Relaxed structures: Cs4RhO4

In Cs4RhO4, a fraction x of the Cs atoms was replaced by Rb. Every composition used one cell of 9 atoms with 4 of these sites, and the atoms and the lattice relaxed.

Cs4RhO4 (C2/m), spin-polarized, relaxed in HSE06 (VASP):
{"group": "C2/m", "cell": {"a": 10.488, "b": 6.721, "c": 6.812, "beta": 109.85}, "sites": [["Cs", "4i", 0.1162, 0.5, 0.8527], ["Cs", "4i", 0.19, 0, 0.5794], ["O", "8j", 0.1057, 0.1999, 0.1803], ["Rh", "2a", 0, 0, 0]]}

Cs4RhO4 (C2/m), spin-polarized, relaxed in PBEsol (VASP):
{"group": "C2/m", "cell": {"a": 10.272, "b": 6.638, "c": 6.609, "beta": 108.45}, "sites": [["Cs", "4i", 0.1168, 0.5, 0.8466], ["Cs", "4i", 0.1885, 0, 0.5869], ["O", "8j", 0.1074, 0.2033, 0.1825], ["Rh", "2a", 0, 0, 0]]}

Cs4RhO4 (C2/m), spin-polarized, relaxed in vdW-DF-cx (SIESTA):
{"group": "C2/m", "cell": {"a": 10.199, "b": 6.647, "c": 6.473, "beta": 106.93}, "sites": [["Cs", "4i", 0.1162, 0.5, 0.8385], ["Cs", "4i", 0.1859, 0, 0.5924], ["O", "8j", 0.1068, 0.2052, 0.1852], ["Rh", "2a", 0, 0, 0]]}

Cs3RbRhO4 (Cm), spin-polarized, relaxed in PBEsol (VASP):
{"group": "Cm", "cell": {"a": 10.222, "b": 6.602, "c": 6.504, "beta": 109.41}, "sites": [["Cs", "2a", 0.1156, 0.5, 0.8433], ["Cs", "2a", 0.1824, 0, 0.5896], ["Cs", "2a", 0.3868, 0, 0.1637], ["O", "4b", 0.1128, 0.2051, 0.1829], ["O", "4b", 0.392, 0.2964, 0.8106], ["Rb", "2a", 0.3041, 0.5, 0.4178], ["Rh", "2a", 0.0014, 0, 0.9987]]}

Cs2Rb2RhO4 (Cm), spin-polarized, relaxed in PBEsol (VASP):
{"group": "Cm", "cell": {"a": 9.951, "b": 6.56, "c": 6.504, "beta": 107.99}, "sites": [["Cs", "2a", 0.3174, 0.5, 0.4104], ["Cs", "2a", 0.3805, 0, 0.153], ["O", "4b", 0.1055, 0.204, 0.1865], ["O", "4b", 0.3894, 0.2928, 0.8118], ["Rb", "2a", 0.1186, 0.5, 0.8602], ["Rb", "2a", 0.1957, 0, 0.5829], ["Rh", "2a", 0.498, 0.5, 0.997]]}

Cs2Rb2RhO4 (Cm), spin-polarized, relaxed in r2SCAN (VASP):
{"group": "Cm", "cell": {"a": 10.023, "b": 6.642, "c": 6.541, "beta": 107.56}, "sites": [["Cs", "2a", 0.3166, 0.5, 0.4083], ["Cs", "2a", 0.381, 0, 0.1574], ["O", "4b", 0.104, 0.2019, 0.1856], ["O", "4b", 0.3911, 0.2942, 0.8119], ["Rb", "2a", 0.1183, 0.5, 0.8576], ["Rb", "2a", 0.1958, 0, 0.5853], ["Rh", "2a", 0.4982, 0.5, 0.9962]]}

Cs2Rb2RhO4 (Cm), spin-polarized, relaxed in vdW-DF-cx (SIESTA):
{"group": "Cm", "cell": {"a": 9.872, "b": 6.586, "c": 6.368, "beta": 106.12}, "sites": [["Cs", "2a", 0.3175, 0.5, 0.4046], ["Cs", "2a", 0.381, 0, 0.1612], ["O", "4b", 0.1041, 0.205, 0.19], ["O", "4b", 0.3922, 0.291, 0.808], ["Rb", "2a", 0.1194, 0.5, 0.8508], ["Rb", "2a", 0.1904, 0, 0.5911], ["Rh", "2a", 0.4989, 0.5, 0.9962]]}

CsRb3RhO4 (Cm), spin-polarized, relaxed in PBEsol (VASP):
{"group": "Cm", "cell": {"a": 9.637, "b": 6.496, "c": 6.49, "beta": 106.25}, "sites": [["Cs", "2a", 0.3174, 0.5, 0.4093], ["O", "4b", 0.1024, 0.2062, 0.1917], ["O", "4b", 0.3926, 0.2915, 0.8135], ["Rb", "2a", 0.1221, 0.5, 0.8624], ["Rb", "2a", 0.1959, 0, 0.5847], ["Rb", "2a", 0.3755, 0, 0.1335], ["Rh", "2a", 0.4992, 0.5, 0.9997]]}

CsRb3RhO4 (Cm), spin-polarized, relaxed in r2SCAN (VASP):
{"group": "Cm", "cell": {"a": 9.682, "b": 6.56, "c": 6.532, "beta": 105.64}, "sites": [["Cs", "2a", 0.3172, 0.5, 0.4074], ["O", "4b", 0.1004, 0.2048, 0.1911], ["O", "4b", 0.3942, 0.2925, 0.8145], ["Rb", "2a", 0.1223, 0.5, 0.8603], ["Rb", "2a", 0.1969, 0, 0.5865], ["Rb", "2a", 0.3752, 0, 0.1352], ["Rh", "2a", 0.4993, 0.5, 0.9994]]}

Rb4RhO4 (C2/m), spin-polarized, relaxed in PBEsol (VASP):
{"group": "C2/m", "cell": {"a": 9.562, "b": 6.464, "c": 6.318, "beta": 106.36}, "sites": [["O", "8j", 0.1068, 0.2083, 0.1934], ["Rb", "4i", 0.1219, 0.5, 0.8574], ["Rb", "4i", 0.1889, 0, 0.589], ["Rh", "2a", 0, 0, 0]]}

Rb4RhO4 (C2/m), spin-polarized, relaxed in vdW-DF-cx (SIESTA):
{"group": "C2/m", "cell": {"a": 9.522, "b": 6.487, "c": 6.229, "beta": 104.83}, "sites": [["O", "8j", 0.1042, 0.2097, 0.1972], ["Rb", "4i", 0.1227, 0.5, 0.8501], ["Rb", "4i", 0.1863, 0, 0.5952], ["Rh", "2a", 0, 0, 0]]}
